Relaxed structures from a DFT study of these cases:
- a 2-atom Ag cluster on bare α-Al2O3(0001)
- a single Ag adatom on bare α-Al2O3(0001)
- a 3-atom Ag cluster on bare α-Al2O3(0001)
- a 4-atom Ag cluster on bare α-Al2O3(0001)
- a 5-atom Ag cluster on bare α-Al2O3(0001)
- a 6-atom Ag cluster on bare α-Al2O3(0001)

They can include metastable forms and reference structures, such as a clean host or a free molecule. Learned potentials proposed many of the starting structures, and made any amorphous part.

A slab (Ag6Al56O84), relaxed in r2SCAN+rVV10 with the first 35 atoms held:
146
Lattice="12.5758 0 0 -6.2879 10.891 0 0 0 25.3" pbc="T T F"
Al 0.001 0 2
Al 8.085 1.556 2
Al 3.594 3.112 2
Al -0.897 4.668 2
Al 7.187 6.224 2
Al 2.696 7.78 2
Al -1.796 9.336 2
O 11.002 0.59 2.137
O 1.299 1.069 2.137
O 3.871 1.453 2.137
O 6.511 2.146 2.137
O 9.383 2.625 2.137
O -0.621 3.009 2.137
O 2.019 3.702 2.137
O 4.892 4.181 2.137
O 7.464 4.565 2.137
O -2.472 5.258 2.137
O 0.401 5.737 2.137
O 2.972 6.121 2.137
O 5.612 6.814 2.137
O -4.091 7.293 2.137
O -1.519 7.677 2.137
O 1.121 8.369 2.137
O 3.994 8.848 2.137
O 6.565 9.233 2.137
O -3.37 9.925 2.137
O -0.498 10.404 2.137
O 2.074 10.789 2.137
Al 5.39 1.038 3.002
Al 0.899 2.593 3.002
Al 8.984 4.149 3.002
Al 4.492 5.705 3.002
Al 0.001 7.261 3.002
Al -4.49 8.817 3.002
Al 3.594 10.373 3.002
Al 2.699 0.511 3.277
Al 10.771 2.074 3.279
Al 6.293 3.629 3.285
Al 1.799 5.193 3.282
Al -2.695 6.747 3.287
Al 5.39 8.296 3.281
Al 0.9 9.855 3.288
O 4.281 0.071 4.28
O 6.788 0.564 4.279
O 9.593 0.938 4.275
O -0.205 1.617 4.264
O 2.306 2.128 4.279
O 5.11 2.492 4.282
O 7.879 3.172 4.283
O 10.405 3.672 4.302
O 0.606 4.047 4.285
O 3.364 4.713 4.305
O 5.889 5.222 4.285
O 8.704 5.592 4.281
O -1.116 6.293 4.287
O 1.402 6.782 4.289
O 4.195 7.139 4.278
O 6.97 7.838 4.277
O -3.09 8.346 4.281
O -0.289 8.715 4.291
O 2.474 9.397 4.28
O 4.984 9.887 4.259
O -4.78 10.288 4.279
Al 6.26 10.871 5.15
Al 8.085 1.549 5.183
Al 3.622 3.093 5.189
Al -0.895 4.701 5.2
Al 7.195 6.22 5.176
Al 2.693 7.784 5.184
Al -1.798 9.346 5.191
Al 0.894 2.588 5.465
Al 5.406 1.028 5.593
Al 8.99 4.146 5.591
Al 4.482 5.704 5.577
Al -0.005 7.282 5.604
Al -4.481 8.815 5.614
Al 3.58 10.367 5.617
O 11.195 0.487 6.415
O 3.806 8.721 6.441
O 6.567 9.47 6.42
O 8.357 0.12 6.462
O 1.125 1.059 6.51
O 3.886 1.668 6.477
O 6.688 2.036 6.485
O 9.214 2.529 6.488
O -0.542 3.174 6.531
O 4.682 4.086 6.496
O 7.478 4.765 6.476
O -2.287 5.122 6.514
O 0.205 5.658 6.481
O 2.991 6.314 6.518
O 5.774 6.697 6.477
O 8.298 7.176 6.455
O -1.523 7.892 6.498
O 1.299 8.264 6.492
O -3.178 9.832 6.452
O -0.681 10.319 6.502
O 2.102 3.534 6.559
Al 5.4 8.33 7.413
Al 2.708 0.481 7.464
Al 10.754 2.015 7.461
Al 6.313 3.621 7.483
Al 1.777 5.231 7.538
Al -2.722 6.787 7.52
Al 0.923 9.863 7.509
Al 6.269 10.852 7.737
Al 8.117 1.522 7.78
Al 3.61 3.094 7.804
Al -0.912 4.701 7.813
Al 7.199 6.254 7.757
Al 2.707 7.837 7.782
Al -1.828 9.33 7.79
Al 0.906 2.635 8.018
O -0.363 1.544 8.534
O 5.103 9.79 8.526
O 6.979 0.448 8.648
O 9.638 1.085 8.617
O 2.431 1.987 8.599
O 5.127 2.688 8.643
O 7.7 3.063 8.625
O 0.617 4.244 8.594
O 3.187 4.627 8.628
O 6.081 5.119 8.607
Al 4.493 5.688 8.644
O 8.703 5.808 8.634
O 4.237 7.367 8.642
O 6.806 7.799 8.569
O -2.993 8.264 8.634
O -0.287 8.937 8.644
O 2.341 9.353 8.627
O -4.77 10.433 8.556
O -2.204 10.875 8.648
O -2.014 3.539 8.67
O -1.306 6.226 8.659
O 1.58 6.712 8.651
Al 5.408 1.028 8.779
Al 8.98 4.149 8.766
Al 0.001 7.287 8.833
Al -4.526 8.839 9.246
Al 3.617 10.365 9.257
Ag 1.795 1.015 10.603
Ag 5.388 8.243 10.601
Ag -1.046 1.966 10.672
Ag -5.164 9.548 11.734
Ag 4.508 10.488 11.74
Ag 0.338 1.187 12.815

A slab (Ag6Al56O84), relaxed in r2SCAN+rVV10 with the first 35 atoms held:
146
Lattice="12.5758 0 0 -6.2879 10.891 0 0 0 25.3" pbc="T T F"
Al 0.001 0 2
Al 8.085 1.556 2
Al 3.594 3.112 2
Al -0.897 4.668 2
Al 7.187 6.224 2
Al 2.696 7.78 2
Al -1.796 9.336 2
O 11.002 0.59 2.137
O 1.299 1.069 2.137
O 3.871 1.453 2.137
O 6.511 2.146 2.137
O 9.383 2.625 2.137
O -0.621 3.009 2.137
O 2.019 3.702 2.137
O 4.892 4.181 2.137
O 7.464 4.565 2.137
O -2.472 5.258 2.137
O 0.401 5.737 2.137
O 2.972 6.121 2.137
O 5.612 6.814 2.137
O -4.091 7.293 2.137
O -1.519 7.677 2.137
O 1.121 8.369 2.137
O 3.994 8.848 2.137
O 6.565 9.233 2.137
O -3.37 9.925 2.137
O -0.498 10.404 2.137
O 2.074 10.789 2.137
Al 5.39 1.038 3.002
Al 0.899 2.593 3.002
Al 8.984 4.149 3.002
Al 4.492 5.705 3.002
Al 0.001 7.261 3.002
Al -4.49 8.817 3.002
Al 3.594 10.373 3.002
Al 2.695 0.519 3.285
Al 10.779 2.075 3.285
Al 6.29 3.631 3.282
Al 1.799 5.186 3.285
Al -2.695 6.743 3.281
Al 5.391 8.297 3.282
Al 0.9 9.855 3.284
O 4.279 0.065 4.279
O 6.795 0.559 4.285
O 9.594 0.928 4.28
O -0.215 1.618 4.289
O 2.301 2.119 4.288
O 5.102 2.484 4.28
O 7.87 3.169 4.278
O 10.386 3.669 4.282
O 0.61 4.05 4.292
O 3.374 4.73 4.282
O 5.888 5.227 4.268
O 8.701 5.598 4.267
O -1.107 6.287 4.282
O 1.398 6.785 4.284
O 4.202 7.16 4.28
O 6.974 7.848 4.268
O -3.083 8.341 4.28
O -0.288 8.715 4.285
O 2.477 9.393 4.288
O 4.991 9.898 4.282
O -4.776 10.272 4.283
Al 7.187 6.223 5.139
Al 8.091 1.555 5.177
Al 3.597 3.115 5.179
Al -0.904 4.668 5.18
Al 2.697 7.771 5.179
Al -1.799 9.344 5.174
Al 6.288 10.888 5.18
Al 5.39 1.036 5.578
Al 0.899 2.595 5.588
Al 8.983 4.143 5.601
Al 4.492 5.704 5.604
Al 0.004 7.264 5.567
Al -4.491 8.822 5.6
Al 3.592 10.373 5.578
O 7.459 4.778 6.432
O 5.801 6.719 6.439
O 8.303 7.183 6.437
O 8.379 0.099 6.49
O 11.162 0.469 6.501
O 1.113 0.977 6.489
O 3.893 1.653 6.5
O 6.681 2.03 6.482
O 9.194 2.515 6.466
O -0.609 3.221 6.489
O 2.19 3.59 6.493
O 4.703 4.065 6.452
O -2.282 5.153 6.455
O 0.21 5.674 6.522
O 2.978 6.339 6.471
O -1.5 7.874 6.487
O 1.281 8.25 6.497
O 3.811 8.757 6.488
O 6.564 9.449 6.46
O -3.181 9.813 6.468
O -0.683 10.316 6.484
Al 6.295 3.64 7.421
Al -2.719 6.731 7.407
Al 5.408 8.289 7.435
Al 2.692 0.506 7.486
Al 10.767 2.086 7.487
Al 1.817 5.189 7.496
Al 0.899 9.859 7.485
Al 7.187 6.225 7.689
Al 8.089 1.583 7.766
Al 3.605 3.127 7.766
Al -0.922 4.665 7.772
Al 2.716 7.765 7.765
Al -1.816 9.333 7.757
Al -6.279 10.877 7.766
O 6.027 5.126 8.521
O 6.968 0.459 8.622
O 9.6 1.151 8.639
O -0.4 1.52 8.627
O 2.479 2.006 8.627
O 5.129 2.713 8.645
O 7.688 3.121 8.61
O -2.053 3.57 8.614
O 0.612 4.257 8.63
O 3.215 4.649 8.629
O 8.699 5.774 8.565
O 1.594 6.668 8.637
Al 0.011 7.255 8.607
O 4.247 7.339 8.62
O 6.816 7.753 8.584
O -2.956 8.21 8.593
O -0.289 8.918 8.617
O 2.303 9.296 8.622
O 5.175 9.76 8.643
O -4.763 10.447 8.616
O -2.201 10.85 8.639
Al 5.384 1.039 8.709
Al 0.899 2.595 8.736
O -1.331 6.204 8.657
Al 3.597 10.378 8.688
Al 8.981 4.146 9.086
Al 4.486 5.693 9.078
Al -4.496 8.823 9.078
Ag -3.015 6.763 10.642
Ag 6.359 4.631 10.813
Ag 5.681 7.394 10.783
Ag 9.06 4.249 11.715
Ag -4.465 8.897 11.695
Ag 7.49 6.371 12.416

A slab (Ag6Al56O84), relaxed in PBEsol with the first 35 atoms held:
146
Lattice="12.5758 0 0 -6.2879 10.891 0 0 0 25.3" pbc="T T F"
Al 0.001 0 2
Al 8.085 1.556 2
Al 3.594 3.112 2
Al -0.897 4.668 2
Al 7.187 6.224 2
Al 2.696 7.78 2
Al -1.796 9.336 2
O 11.002 0.59 2.137
O 1.299 1.069 2.137
O 3.871 1.453 2.137
O 6.511 2.146 2.137
O 9.383 2.625 2.137
O -0.621 3.009 2.137
O 2.019 3.702 2.137
O 4.892 4.181 2.137
O 7.464 4.565 2.137
O -2.472 5.258 2.137
O 0.401 5.737 2.137
O 2.972 6.121 2.137
O 5.612 6.814 2.137
O -4.091 7.293 2.137
O -1.519 7.677 2.137
O 1.121 8.369 2.137
O 3.994 8.848 2.137
O 6.565 9.233 2.137
O -3.37 9.925 2.137
O -0.498 10.404 2.137
O 2.074 10.789 2.137
Al 5.39 1.038 3.002
Al 0.899 2.593 3.002
Al 8.984 4.149 3.002
Al 4.492 5.705 3.002
Al 0.001 7.261 3.002
Al -4.49 8.817 3.002
Al 3.594 10.373 3.002
Al 2.696 0.519 3.296
Al 10.784 2.074 3.294
Al 6.285 3.631 3.298
Al 1.797 5.184 3.298
Al -2.691 6.745 3.293
Al 5.393 8.298 3.297
Al 0.894 9.855 3.292
O 4.281 0.071 4.272
O 6.802 0.559 4.291
O 9.586 0.948 4.302
O -0.226 1.609 4.301
O 2.295 2.116 4.29
O 5.107 2.495 4.293
O 7.871 3.182 4.291
O 10.387 3.672 4.29
O 0.617 4.036 4.285
O 3.385 4.735 4.3
O 5.906 5.228 4.314
O 8.69 5.597 4.292
O -1.12 6.271 4.293
O 1.4 6.772 4.29
O 4.208 7.17 4.314
O 6.964 7.848 4.287
O -3.097 8.336 4.273
O -0.28 8.705 4.271
O 2.489 9.398 4.291
O 4.988 9.902 4.292
O -4.778 10.272 4.285
Al -1.797 9.336 5.148
Al 8.066 1.571 5.207
Al 3.592 3.106 5.199
Al -0.877 4.653 5.196
Al 7.192 6.253 5.201
Al 2.677 7.771 5.197
Al -6.276 10.88 5.206
Al 8.986 4.151 5.537
Al 3.596 10.382 5.537
Al 5.382 1.039 5.625
Al 0.902 2.585 5.605
Al 4.5 5.703 5.614
Al -0.006 7.251 5.619
Al -4.487 8.829 5.626
O -1.535 7.885 6.436
O -0.676 10.284 6.44
O 8.403 0.084 6.523
O 11.125 0.457 6.544
O 1.104 0.969 6.507
O 3.864 1.666 6.484
O 6.702 2.022 6.484
O 9.195 2.589 6.533
O -0.606 3.21 6.499
O 2.187 3.589 6.511
O 4.721 4.085 6.521
O -2.339 5.13 6.525
O 0.202 5.62 6.487
O 2.99 6.342 6.51
O 5.799 6.697 6.521
O 8.293 7.18 6.467
O 1.316 8.256 6.462
O 6.566 9.448 6.477
O -3.176 9.838 6.451
O 7.551 4.737 6.595
O 3.801 8.84 6.59
Al -2.691 6.781 7.437
Al 0.859 9.831 7.434
Al 2.712 0.497 7.508
Al 1.783 5.19 7.519
Al 10.786 2.082 7.558
Al 6.272 3.589 7.562
Al 5.436 8.307 7.556
Al -1.799 9.343 7.709
Al 8.048 1.545 7.832
Al 3.602 3.083 7.796
Al -0.886 4.679 7.803
Al 7.204 6.256 7.829
Al 2.661 7.768 7.819
Al -6.25 10.866 7.819
Al 8.961 4.143 8.287
Al 3.611 10.353 8.281
O 6.899 0.414 8.619
O 9.594 1.116 8.627
O -2.029 3.577 8.635
O -1.292 6.234 8.627
O -2.95 8.252 8.564
O -0.283 8.86 8.559
O -2.169 10.839 8.642
O -0.393 1.513 8.668
O 2.486 1.978 8.672
O 5.107 2.649 8.677
O 7.672 3.072 8.671
O 0.622 4.261 8.683
O 3.183 4.622 8.66
O 6.079 5.115 8.675
Al 4.49 5.699 8.74
O 8.753 5.825 8.679
O 1.54 6.667 8.658
O 4.211 7.369 8.664
O 6.828 7.776 8.681
O 2.256 9.326 8.675
O 5.181 9.777 8.662
O -4.731 10.451 8.651
Al 0.908 2.59 8.753
Al 5.366 1.019 9.186
Al 0.002 7.256 9.172
Al -4.473 8.835 9.179
Ag -2.643 6.896 10.597
Ag 0.776 9.809 10.588
Ag -1.945 9.555 11.082
Ag 5.623 0.887 11.799
Ag -0.221 7.532 11.763
Ag -4.345 8.639 11.791

A slab (Ag6Al56O84), relaxed in rev-vdW-DF2 with the first 35 atoms held:
146
Lattice="12.5758 0 0 -6.2879 10.891 0 0 0 25.3" pbc="T T F"
Al 0.001 0 2
Al 8.085 1.556 2
Al 3.594 3.112 2
Al -0.897 4.668 2
Al 7.187 6.224 2
Al 2.696 7.78 2
Al -1.796 9.336 2
O 11.002 0.59 2.137
O 1.299 1.069 2.137
O 3.871 1.453 2.137
O 6.511 2.146 2.137
O 9.383 2.625 2.137
O -0.621 3.009 2.137
O 2.019 3.702 2.137
O 4.892 4.181 2.137
O 7.464 4.565 2.137
O -2.472 5.258 2.137
O 0.401 5.737 2.137
O 2.972 6.121 2.137
O 5.612 6.814 2.137
O -4.091 7.293 2.137
O -1.519 7.677 2.137
O 1.121 8.369 2.137
O 3.994 8.848 2.137
O 6.565 9.233 2.137
O -3.37 9.925 2.137
O -0.498 10.404 2.137
O 2.074 10.789 2.137
Al 5.39 1.038 3.002
Al 0.899 2.593 3.002
Al 8.984 4.149 3.002
Al 4.492 5.705 3.002
Al 0.001 7.261 3.002
Al -4.49 8.817 3.002
Al 3.594 10.373 3.002
Al 2.696 0.519 3.304
Al 10.784 2.074 3.303
Al 6.285 3.631 3.306
Al 1.797 5.184 3.305
Al -2.691 6.745 3.301
Al 5.393 8.299 3.305
Al 0.895 9.855 3.3
O 4.279 0.069 4.283
O 6.802 0.558 4.3
O 9.588 0.946 4.313
O -0.226 1.61 4.31
O 2.296 2.115 4.3
O 5.107 2.495 4.301
O 7.87 3.181 4.303
O 10.386 3.671 4.301
O 0.616 4.039 4.295
O 3.384 4.735 4.308
O 5.907 5.227 4.322
O 8.691 5.598 4.303
O -1.12 6.272 4.303
O 1.401 6.773 4.298
O 4.208 7.171 4.322
O 6.964 7.847 4.295
O -3.094 8.336 4.284
O -0.281 8.707 4.282
O 2.487 9.397 4.302
O 4.989 9.9 4.304
O -4.778 10.272 4.294
Al 8.067 1.569 5.218
Al 3.592 3.107 5.208
Al -0.879 4.654 5.206
Al 7.191 6.251 5.211
Al 2.678 7.771 5.207
Al -1.797 9.336 5.164
Al -6.275 10.881 5.216
Al 5.381 1.039 5.639
Al 0.902 2.586 5.625
Al 8.986 4.151 5.564
Al 4.5 5.703 5.632
Al -0.005 7.251 5.633
Al -4.487 8.828 5.64
Al 3.597 10.381 5.564
O 8.395 0.083 6.541
O 1.11 0.967 6.522
O 3.863 1.663 6.503
O 6.699 2.024 6.502
O -0.61 3.212 6.513
O 2.19 3.593 6.525
O 4.72 4.082 6.533
O -2.334 5.137 6.543
O 0.206 5.622 6.506
O 2.986 6.34 6.525
O 5.799 6.7 6.534
O 8.297 7.181 6.486
O -1.531 7.886 6.46
O 1.312 8.258 6.483
O 6.567 9.445 6.495
O -3.178 9.835 6.475
O -0.677 10.286 6.463
O 11.133 0.462 6.561
O 9.196 2.579 6.55
O 7.539 4.739 6.609
O 3.805 8.828 6.604
Al 2.712 0.5 7.527
Al 1.788 5.189 7.533
Al -2.69 6.782 7.457
Al 0.858 9.83 7.453
Al 10.789 2.082 7.564
Al 6.268 3.594 7.57
Al 5.434 8.303 7.566
Al -1.799 9.343 7.739
Al 8.046 1.542 7.847
Al 3.599 3.088 7.814
Al -0.883 4.679 7.821
Al 7.198 6.255 7.844
Al 2.665 7.763 7.835
Al -6.246 10.869 7.835
Al 8.96 4.139 8.386
Al 3.615 10.353 8.38
O 6.898 0.417 8.647
O -2.95 8.251 8.603
O -0.282 8.86 8.599
O 9.592 1.123 8.656
O -0.389 1.515 8.692
O 2.482 1.985 8.7
O 5.105 2.653 8.694
O 7.663 3.064 8.7
O -2.021 3.574 8.664
O 0.623 4.255 8.708
O 3.189 4.625 8.689
O 6.075 5.119 8.703
O 8.744 5.827 8.708
O -1.289 6.231 8.657
O 1.54 6.667 8.681
O 4.211 7.364 8.694
O 6.829 7.775 8.697
O 2.259 9.318 8.705
O 5.194 9.774 8.69
O -4.731 10.451 8.676
O -2.164 10.844 8.672
Al 0.907 2.589 8.86
Al 4.49 5.7 8.853
Al 5.367 1.029 9.214
Al 0.005 7.252 9.201
Al -4.479 8.835 9.207
Ag -2.657 6.863 10.667
Ag 0.81 9.826 10.659
Ag -1.948 9.559 11.149
Ag 5.611 0.964 11.829
Ag -0.174 7.483 11.804
Ag -4.414 8.652 11.822

A slab (Ag6Al56O84), relaxed in PBEsol with the first 35 atoms held:
146
Lattice="12.5758 0 0 -6.2879 10.891 0 0 0 25.3" pbc="T T F"
Al 0.001 0 2
Al 8.085 1.556 2
Al 3.594 3.112 2
Al -0.897 4.668 2
Al 7.187 6.224 2
Al 2.696 7.78 2
Al -1.796 9.336 2
O 11.002 0.59 2.137
O 1.299 1.069 2.137
O 3.871 1.453 2.137
O 6.511 2.146 2.137
O 9.383 2.625 2.137
O -0.621 3.009 2.137
O 2.019 3.702 2.137
O 4.892 4.181 2.137
O 7.464 4.565 2.137
O -2.472 5.258 2.137
O 0.401 5.737 2.137
O 2.972 6.121 2.137
O 5.612 6.814 2.137
O -4.091 7.293 2.137
O -1.519 7.677 2.137
O 1.121 8.369 2.137
O 3.994 8.848 2.137
O 6.565 9.233 2.137
O -3.37 9.925 2.137
O -0.498 10.404 2.137
O 2.074 10.789 2.137
Al 5.39 1.038 3.002
Al 0.899 2.593 3.002
Al 8.984 4.149 3.002
Al 4.492 5.705 3.002
Al 0.001 7.261 3.002
Al -4.49 8.817 3.002
Al 3.594 10.373 3.002
Al 2.699 0.511 3.291
Al 10.771 2.074 3.292
Al 6.293 3.629 3.298
Al 1.799 5.193 3.296
Al -2.694 6.747 3.3
Al 5.39 8.296 3.293
Al 0.9 9.855 3.302
O 4.279 0.072 4.29
O 6.787 0.562 4.289
O 9.594 0.939 4.285
O -0.207 1.619 4.272
O 2.307 2.125 4.289
O 5.11 2.494 4.295
O 7.877 3.172 4.294
O 10.405 3.67 4.311
O 0.609 4.049 4.294
O 3.363 4.715 4.314
O 5.89 5.22 4.294
O 8.706 5.592 4.288
O -1.117 6.294 4.298
O 1.403 6.78 4.301
O 4.197 7.141 4.286
O 6.969 7.839 4.287
O -3.09 8.343 4.291
O -0.287 8.716 4.304
O 2.472 9.399 4.29
O 4.982 9.885 4.268
O -4.777 10.287 4.288
Al 8.084 1.547 5.197
Al 3.617 3.094 5.207
Al -0.894 4.699 5.215
Al 7.197 6.219 5.187
Al 2.694 7.785 5.198
Al -1.799 9.347 5.205
Al 6.26 10.871 5.158
Al 0.894 2.588 5.485
Al 5.405 1.029 5.606
Al 8.991 4.146 5.603
Al 4.484 5.704 5.584
Al -0.006 7.283 5.62
Al -4.48 8.813 5.63
Al 3.58 10.369 5.634
O 11.197 0.493 6.429
O 6.566 9.469 6.432
O 8.355 0.119 6.48
O 1.126 1.055 6.53
O 3.887 1.667 6.503
O 6.683 2.034 6.508
O 9.212 2.53 6.51
O -0.545 3.177 6.546
O 4.684 4.094 6.52
O 7.481 4.762 6.496
O -2.291 5.124 6.534
O 0.207 5.66 6.502
O 3 6.312 6.544
O 5.769 6.694 6.497
O 8.299 7.173 6.47
O -1.523 7.891 6.523
O 1.299 8.265 6.517
O 3.808 8.72 6.456
O -3.178 9.833 6.468
O -0.681 10.323 6.528
O 2.108 3.535 6.577
Al 5.402 8.333 7.433
Al 2.706 0.48 7.489
Al 10.752 2.018 7.486
Al 6.314 3.619 7.511
Al -2.726 6.789 7.55
Al 0.925 9.863 7.542
Al 1.778 5.232 7.564
Al 8.12 1.516 7.81
Al 3.607 3.094 7.835
Al -0.912 4.7 7.838
Al 7.203 6.252 7.781
Al 2.71 7.845 7.812
Al -1.834 9.328 7.82
Al 6.269 10.853 7.752
Al 0.907 2.639 8.064
O 5.106 9.789 8.546
O -0.368 1.543 8.567
O 2.432 1.981 8.645
O 0.619 4.254 8.631
O 6.09 5.114 8.635
Al 4.495 5.687 8.585
O 6.805 7.798 8.591
O -4.771 10.434 8.583
O 6.989 0.441 8.688
Al 5.408 1.026 8.748
O 9.643 1.083 8.654
O 5.128 2.697 8.675
O 7.693 3.055 8.659
O -2.006 3.53 8.693
Al 8.982 4.146 8.743
O 3.179 4.626 8.662
O 8.705 5.816 8.669
O -1.316 6.223 8.693
O 1.59 6.71 8.684
O 4.243 7.374 8.672
O -2.998 8.263 8.673
O -0.288 8.947 8.68
O 2.342 9.356 8.669
O -2.216 10.872 8.682
Al 0.001 7.287 8.823
Al -4.536 8.841 9.298
Al 3.631 10.36 9.311
Ag 1.783 0.963 10.627
Ag 5.393 8.193 10.59
Ag -1.041 1.817 10.693
Ag -5.219 9.53 11.75
Ag 4.534 10.393 11.789
Ag 0.335 1.111 12.844

A slab (Ag6Al56O84), relaxed in rev-vdW-DF2 with the first 35 atoms held:
146
Lattice="12.5758 0 0 -6.2879 10.891 0 0 0 25.3" pbc="T T F"
Al 0.001 0 2
Al 8.085 1.556 2
Al 3.594 3.112 2
Al -0.897 4.668 2
Al 7.187 6.224 2
Al 2.696 7.78 2
Al -1.796 9.336 2
O 11.002 0.59 2.137
O 1.299 1.069 2.137
O 3.871 1.453 2.137
O 6.511 2.146 2.137
O 9.383 2.625 2.137
O -0.621 3.009 2.137
O 2.019 3.702 2.137
O 4.892 4.181 2.137
O 7.464 4.565 2.137
O -2.472 5.258 2.137
O 0.401 5.737 2.137
O 2.972 6.121 2.137
O 5.612 6.814 2.137
O -4.091 7.293 2.137
O -1.519 7.677 2.137
O 1.121 8.369 2.137
O 3.994 8.848 2.137
O 6.565 9.233 2.137
O -3.37 9.925 2.137
O -0.498 10.404 2.137
O 2.074 10.789 2.137
Al 5.39 1.038 3.002
Al 0.899 2.593 3.002
Al 8.984 4.149 3.002
Al 4.492 5.705 3.002
Al 0.001 7.261 3.002
Al -4.49 8.817 3.002
Al 3.594 10.373 3.002
Al 2.699 0.511 3.299
Al 10.771 2.075 3.3
Al 6.293 3.629 3.306
Al 1.799 5.193 3.304
Al -2.695 6.747 3.308
Al 5.39 8.296 3.302
Al 0.9 9.855 3.309
O 4.278 0.07 4.299
O 6.789 0.561 4.299
O 9.594 0.939 4.294
O -0.209 1.617 4.284
O 2.307 2.125 4.3
O 5.111 2.493 4.301
O 7.876 3.173 4.303
O 10.405 3.67 4.322
O 0.608 4.05 4.306
O 3.361 4.714 4.326
O 5.889 5.22 4.303
O 8.705 5.595 4.3
O -1.118 6.295 4.306
O 1.403 6.78 4.307
O 4.198 7.142 4.297
O 6.969 7.839 4.295
O -3.089 8.343 4.301
O -0.287 8.716 4.311
O 2.473 9.397 4.299
O 4.985 9.886 4.278
O -4.779 10.289 4.298
Al 8.085 1.55 5.207
Al 3.621 3.093 5.214
Al -0.896 4.701 5.225
Al 7.194 6.22 5.199
Al 2.693 7.782 5.209
Al -1.797 9.345 5.215
Al 6.261 10.871 5.176
Al 0.893 2.589 5.501
Al 5.406 1.027 5.627
Al 8.989 4.148 5.625
Al 4.483 5.704 5.613
Al -0.004 7.282 5.637
Al -4.481 8.814 5.642
Al 3.579 10.367 5.646
O 8.356 0.117 6.501
O 11.194 0.487 6.454
O 3.884 1.666 6.516
O 6.687 2.039 6.523
O 9.214 2.528 6.523
O 4.686 4.083 6.534
O 7.475 4.765 6.514
O 0.207 5.657 6.519
O 5.776 6.702 6.512
O 8.301 7.178 6.494
O -1.524 7.889 6.537
O 1.3 8.268 6.531
O 3.809 8.723 6.48
O 6.567 9.466 6.458
O -3.179 9.832 6.49
O -0.678 10.315 6.54
O 1.127 1.053 6.55
O -0.549 3.176 6.57
O 2.106 3.539 6.599
O -2.288 5.129 6.552
O 2.986 6.315 6.553
Al 2.709 0.479 7.507
Al 10.751 2.018 7.503
Al 6.313 3.622 7.523
Al 5.401 8.328 7.46
Al 1.778 5.234 7.576
Al -2.722 6.786 7.562
Al 0.922 9.861 7.554
Al 8.116 1.523 7.826
Al 3.613 3.095 7.847
Al 7.198 6.254 7.802
Al 2.707 7.836 7.828
Al -1.826 9.328 7.838
Al 6.269 10.851 7.784
Al -0.915 4.704 7.858
Al 0.906 2.638 8.091
O -0.369 1.543 8.599
O 6.803 7.795 8.631
O 5.107 9.786 8.588
O -4.769 10.435 8.618
O 6.983 0.445 8.713
O 9.637 1.089 8.676
O 2.437 1.985 8.663
O 5.127 2.695 8.708
O 7.694 3.061 8.688
O -2.013 3.539 8.731
O 0.617 4.254 8.656
O 3.182 4.624 8.693
O 6.088 5.116 8.671
O 8.702 5.814 8.698
O -1.311 6.226 8.724
O 1.586 6.71 8.716
O 4.237 7.368 8.706
O -2.99 8.262 8.696
O -0.285 8.94 8.711
O 2.339 9.351 8.69
O -2.206 10.872 8.71
Al 4.495 5.684 8.76
Al 5.408 1.029 8.869
Al 8.977 4.15 8.861
Al 0.003 7.286 8.921
Al -4.526 8.838 9.31
Al 3.619 10.366 9.319
Ag 1.834 1.016 10.706
Ag 5.377 8.2 10.707
Ag -1.04 1.961 10.766
Ag -5.141 9.516 11.817
Ag 4.473 10.472 11.827
Ag 0.345 1.169 12.932
